Relaxed structures from a DFT study of these cases:
- rutile TiO2 with 4 Zr for Ti in 8 formula units; one quasi-random cell, stress-free
- anatase TiO2 with 4 Zr for Ti in 8 formula units; one quasi-random cell, stress-free
- α-PbO2-type TiO2 with 4 Zr for Ti in 8 formula units; one quasi-random cell, stress-free
- brookite TiO2 with 4 Zr for Ti in 8 formula units; one quasi-random cell, stress-free
- baddeleyite-type TiO2 with 4 Zr for Ti in 8 formula units; one quasi-random cell, stress-free

They can include metastable forms, forms that only their symmetry keeps from distorting, and reference structures, such as a clean host or a free molecule. Many lattices were held, and may come from another functional. Learned potentials proposed many of the starting structures, and made any amorphous part.

A crystal, started in the rutile structure (16 O, 4 Ti and 4 Zr atoms), relaxed in PBEsol with the lattice free:
24
Lattice="4.7558 4.7541 -0.0049 4.7063 -4.7046 0.0005 -4.7282 -0.0212 -6.1982" pbc="T T T"
O 3.218 -1.436 -6.177
Zr 0.004 0.037 -6.151
O 1.443 -3.212 -6.13
O 3.775 0.956 -4.683
O 0.903 3.822 -4.676
Ti 2.276 -2.445 -4.585
Zr 2.411 2.461 -4.621
O 0.879 -0.93 -4.536
O -0.983 0.929 -4.545
O 1.416 -3.248 -3.12
O 3.191 -1.468 -3.13
Zr 4.638 -0.004 -3.079
Ti 0.123 0.104 -3.09
O 1.402 1.441 -3.053
O 3.269 3.316 -2.953
O 3.743 -3.732 -1.666
O 0.922 -0.912 -1.672
Ti 2.355 -2.366 -1.589
O 5.652 -0.942 -1.53
O 3.716 0.997 -1.519
Ti 2.45 2.498 -1.469
O 3.231 -1.426 -0.137
Zr -0.003 0.031 -0.079
O 6.185 1.525 -0.124

A crystal, started in the rutile structure (TiZrO4), relaxed in r2SCAN+rVV10 with the lattice free:
{"group": "Cm", "cell": {"a": 14.139, "b": 6.648, "c": 6.72, "beta": 118.3}, "sites": [["O", "2a", 0.0022, 0, 0.6841], ["O", "2a", 0.0141, 0.5, 0.8206], ["O", "2a", 0.0153, 0.5, 0.2007], ["O", "2a", 0.2421, 0, 0.9308], ["O", "2a", 0.2499, 0, 0.5438], ["O", "2a", 0.256, 0.5, 0.0592], ["O", "2a", 0.2564, 0.5, 0.4332], ["O", "2a", 0.4985, 0.5, 0.3075], ["O", "4b", 0.127, 0.2936, 0.6182], ["O", "4b", 0.1388, 0.2006, 0.1353], ["O", "4b", 0.3703, 0.1979, 0.3603], ["O", "4b", 0.3813, 0.3049, 0.8735], ["Ti", "2a", 0.1227, 0, 0.6376], ["Ti", "2a", 0.1328, 0.5, 0.1271], ["Ti", "2a", 0.2532, 0, 0.2711], ["Ti", "2a", 0.3742, 0.5, 0.353], ["Zr", "2a", 0.0002, 0.5, 0.4994], ["Zr", "2a", 0.0106, 0, 0.0091], ["Zr", "2a", 0.2524, 0.5, 0.7361], ["Zr", "2a", 0.3768, 0, 0.8842]]}

A crystal, started in the rutile structure (TiZrO4), relaxed in LDA with the lattice free:
{"group": "Cm", "cell": {"a": 13.99, "b": 6.602, "c": 6.656, "beta": 118.3}, "sites": [["O", "2a", 0.0012, 0, 0.6818], ["O", "2a", 0.0137, 0.5, 0.8206], ["O", "2a", 0.0154, 0.5, 0.2016], ["O", "2a", 0.2418, 0, 0.9323], ["O", "2a", 0.2485, 0, 0.5443], ["O", "2a", 0.256, 0.5, 0.0594], ["O", "2a", 0.2567, 0.5, 0.4341], ["O", "2a", 0.4992, 0.5, 0.3072], ["O", "4b", 0.1266, 0.2935, 0.6182], ["O", "4b", 0.1392, 0.201, 0.1352], ["O", "4b", 0.3697, 0.1984, 0.3599], ["O", "4b", 0.3814, 0.3048, 0.8735], ["Ti", "2a", 0.1238, 0, 0.6348], ["Ti", "2a", 0.1337, 0.5, 0.1275], ["Ti", "2a", 0.2531, 0, 0.269], ["Ti", "2a", 0.3756, 0.5, 0.3569], ["Zr", "2a", 0.0108, 0, 0.0074], ["Zr", "2a", 0.2522, 0.5, 0.7376], ["Zr", "2a", 0.377, 0, 0.8851], ["Zr", "2a", 0.4998, 0, 0.499]]}

A crystal, started in the columbite structure (16 O, 4 Ti and 4 Zr atoms), relaxed in PBEsol with the lattice free:
24
Lattice="0.1443 0.0626 5.0097 4.8179 5.4119 0.2025 -4.8052 5.4 -0.0641" pbc="T T T"
O 1.236 8.525 0.192
O 3.561 4.938 0.434
O -1.328 2.183 0.545
O -1.16 4.882 0.477
Zr 0.154 0.981 1.206
Ti 2.251 3.832 1.236
Ti -2.265 3.709 1.358
Zr -0.025 6.8 1.368
O 1.434 2.217 2.144
O -3.559 4.827 2.055
O 1.143 4.918 2.265
O -1.212 8.595 2.499
O 1.308 7.728 2.658
O -1.188 3.384 3.001
O 3.866 5.858 3.037
O -1.061 6.045 2.997
Ti -2.36 7.21 3.661
Zr 0.091 9.517 3.84
Ti 0.031 4.546 3.874
Zr 2.641 7.04 4.081
O -3.515 5.968 4.42
O 1.316 3.354 4.691
O 1.111 5.974 4.805
O -1.166 7.837 5.032

A crystal, started in the columbite structure (16 O, 4 Ti and 4 Zr atoms), loosely relaxed in r2SCAN+rVV10 with the lattice free:
24
Lattice="0.1398 0.051 5.0227 4.8179 5.431 0.186 -4.8048 5.4192 -0.0727" pbc="T T T"
O 1.244 8.571 0.159
O 3.561 4.942 0.427
O -1.328 2.186 0.541
O -1.161 4.891 0.463
Zr 0.146 0.978 1.215
Ti 2.258 3.835 1.237
Ti -2.263 3.72 1.348
Zr -0.036 6.808 1.357
O 1.43 2.218 2.144
O -3.553 4.841 2.054
O 1.147 4.928 2.257
O -1.216 8.621 2.5
O 1.308 7.75 2.63
O -1.182 3.389 2.997
O 3.861 5.875 3.034
O -1.071 6.058 2.989
Ti -2.368 7.225 3.66
Zr 0.095 9.551 3.825
Ti 0.035 4.553 3.869
Zr 2.63 7.063 4.065
O -3.52 5.99 4.427
O 1.313 3.365 4.691
O 1.104 5.993 4.798
O -1.183 7.839 5.042

A crystal, started in the columbite structure (16 O, 4 Ti and 4 Zr atoms), loosely relaxed in LDA with the lattice free:
24
Lattice="0.1012 0.3279 4.9391 4.8499 5.1544 0.4471 -4.9943 5.2675 0.2712" pbc="T T T"
O -1.239 2.487 0.418
O -1.407 7.631 0.586
O -1.34 4.904 0.748
O 3.52 4.987 0.68
Zr 0.252 1.205 1.089
Ti -2.613 3.695 1.475
Ti 2.084 3.832 1.465
Zr -0.009 6.421 1.587
O 1.559 2.141 2.29
O -3.898 4.7 2.26
O 0.904 4.643 2.595
O 1.446 7.256 2.764
O -1.47 3.547 3.03
O -1.584 8.727 3.141
O 3.985 6.024 3.218
O -1.044 6.087 3.353
Ti -2.348 7.149 4.088
Ti -0.268 4.36 4.238
Zr 2.63 6.9 4.383
Zr -0.235 9.551 4.439
O -3.651 5.907 4.731
O 1.231 3.221 4.906
O 1.158 5.657 5.131
O 1.216 8.341 5.396

A crystal, started in the brookite structure (16 O, 4 Ti and 4 Zr atoms), relaxed in PBEsol with the lattice free:
24
Lattice="0.0352 -0.204 5.2054 0.0122 5.3533 -0.2173 -9.8465 -0.0203 -0.0632" pbc="T T T"
O -7.52 2.097 -0.051
O -7.088 4.738 0.011
Zr -3.635 2.159 0.643
Zr -1.333 4.973 0.587
O -9.499 0.801 0.76
O -5.265 3.343 0.769
O -0.053 3.465 1.471
O -4.73 0.603 1.6
Ti -8.53 2.183 1.629
Ti -6.225 4.816 1.656
O -2.266 1.262 2.042
O -2.665 4.029 2.067
O -7.234 0.909 2.567
O -7.428 3.638 2.765
Zr -1.275 2.817 3.122
Ti -3.739 0.12 3.179
O -9.514 1.635 3.227
O -5.073 4.336 3.324
O -4.711 1.718 4.023
O -0.247 4.401 3.99
Zr -8.393 0.114 4.164
Ti -6.164 2.908 4.299
O -2.663 0.381 4.727
O -2.225 3.069 4.862

A crystal, started in the brookite structure (16 O, 4 Ti and 4 Zr atoms), loosely relaxed in r2SCAN+rVV10 with the lattice free:
24
Lattice="0.0332 -0.1997 5.2028 0.0093 5.368 -0.2121 -9.8587 -0.0148 -0.0593" pbc="T T T"
O -7.525 2.107 -0.044
O -7.106 4.745 0.014
Zr -3.65 2.171 0.648
Zr -1.333 4.993 0.597
O -9.512 0.815 0.77
O -5.279 3.352 0.775
O -0.055 3.473 1.47
O -4.733 0.595 1.59
Ti -8.532 2.209 1.634
Ti -6.235 4.839 1.652
O -2.277 1.273 2.051
O -2.672 4.049 2.085
O -7.244 0.908 2.568
O -7.435 3.635 2.752
Zr -1.279 2.819 3.136
Ti -3.738 0.118 3.182
O -9.522 1.656 3.238
O -5.089 4.363 3.334
O -4.721 1.734 4.013
O -0.255 4.419 3.991
Zr -8.412 0.126 4.169
Ti -6.173 2.921 4.293
O -2.663 0.397 4.724
O -2.24 3.09 4.869

A crystal, started in the brookite structure (16 O, 4 Ti and 4 Zr atoms), loosely relaxed in LDA with the lattice free:
24
Lattice="0.0322 -0.2167 5.1575 0.0056 5.29 -0.2308 -9.7944 -0.0076 -0.0569" pbc="T T T"
O -7.491 2.09 -0.047
O -7.048 4.696 -0.004
Zr -1.329 4.908 0.574
Zr -3.62 2.15 0.651
O -9.431 0.785 0.775
O -5.262 3.301 0.751
O -0.065 3.413 1.44
O -4.701 0.595 1.582
Ti -8.472 2.177 1.618
Ti -6.196 4.776 1.626
O -2.258 1.213 2.029
O -2.685 3.939 2.024
O -7.163 0.948 2.568
O -7.419 3.626 2.73
Zr -1.272 2.762 3.082
Ti -3.715 0.109 3.157
O -9.456 1.625 3.206
O -5.064 4.268 3.274
O -0.271 4.353 3.926
O -4.68 1.686 3.979
Zr -8.35 0.115 4.127
Ti -6.141 2.859 4.23
O -2.653 0.364 4.686
O -2.221 3.017 4.803

A crystal, started in the baddeleyite structure (16 O, 4 Ti and 4 Zr atoms), relaxed in PBEsol with the lattice free:
24
Lattice="-0.7122 0.0409 5.2968 5.0657 5.0063 0.2012 -4.8976 4.8462 -0.0837" pbc="T T T"
O 2.699 6.108 0.448
O -2.137 5.856 0.599
O -0.241 3.942 0.687
O -0.177 8.836 0.699
Ti -3.79 5.036 1.002
Ti 1.134 5.093 1.157
Zr -1.595 2.662 1.491
Zr -1.516 7.521 1.593
O 0.193 1.525 1.996
O 0.22 6.346 2.071
O -3.141 3.79 2.293
O 1.903 3.919 2.516
O 2.625 6.39 3.156
O -2.492 6.29 3.284
O -0.603 8.405 3.314
O -0.744 3.555 3.364
Ti 0.74 2.364 3.79
Zr 0.989 7.317 3.932
Ti -1.787 4.849 4.313
Zr 3.068 4.79 4.336
O -0.246 1.089 4.634
O -0.285 5.924 4.728
O -3.245 3.677 5.017
O 1.589 3.538 5.157

A crystal, started in the baddeleyite structure (16 O, 4 Ti and 4 Zr atoms), loosely relaxed in r2SCAN+rVV10 with the lattice free:
24
Lattice="-0.6743 0.0344 5.3288 5.0881 4.9986 0.2357 -4.8986 4.8189 -0.1251" pbc="T T T"
O 2.719 6.074 0.502
O -2.125 5.821 0.6
O -0.219 3.902 0.673
O -0.133 8.77 0.652
Ti -3.784 4.989 0.963
Ti 1.147 5.048 1.172
Zr -1.572 2.628 1.481
Zr -1.474 7.473 1.581
O 0.213 1.492 2.029
O 0.245 6.291 2.113
O -3.14 3.75 2.24
O 1.93 3.898 2.533
O 2.664 6.387 3.224
O -2.461 6.257 3.298
O -0.561 8.402 3.286
O -0.718 3.565 3.363
Ti 0.76 2.379 3.809
Zr 1.012 7.322 3.961
Ti -1.735 4.855 4.345
Zr 3.118 4.791 4.39
O -0.21 1.112 4.684
O -0.248 5.933 4.793
O -3.192 3.659 5
O 1.638 3.525 5.19

A crystal, started in the baddeleyite structure (16 O, 4 Ti and 4 Zr atoms), loosely relaxed in LDA with the lattice free:
24
Lattice="-0.8517 0.0082 5.0749 4.9447 5.033 0.0121 -4.8984 4.9903 0.0177" pbc="T T T"
O -2.243 6.195 0.194
O 2.639 6.254 0.197
O -0.386 4.194 0.769
O -0.341 9.193 0.834
Ti -3.738 5.255 1.131
Ti 1.117 5.265 1.079
Zr -1.606 2.75 1.498
Zr -1.658 7.726 1.489
O 0.087 6.61 1.752
O 0.11 1.615 1.851
O -3.117 3.894 2.435
O 1.724 3.896 2.373
O 2.328 6.299 2.688
O -2.629 6.245 2.808
O -0.873 8.377 3.332
O -0.871 3.38 3.393
Ti 0.749 2.206 3.681
Zr 0.8 7.334 3.66
Zr 2.847 4.818 4.027
Ti -1.967 4.769 4.055
O -0.428 5.833 4.328
O -0.399 0.97 4.385
O 1.346 3.64 4.911
O -3.484 3.765 4.972
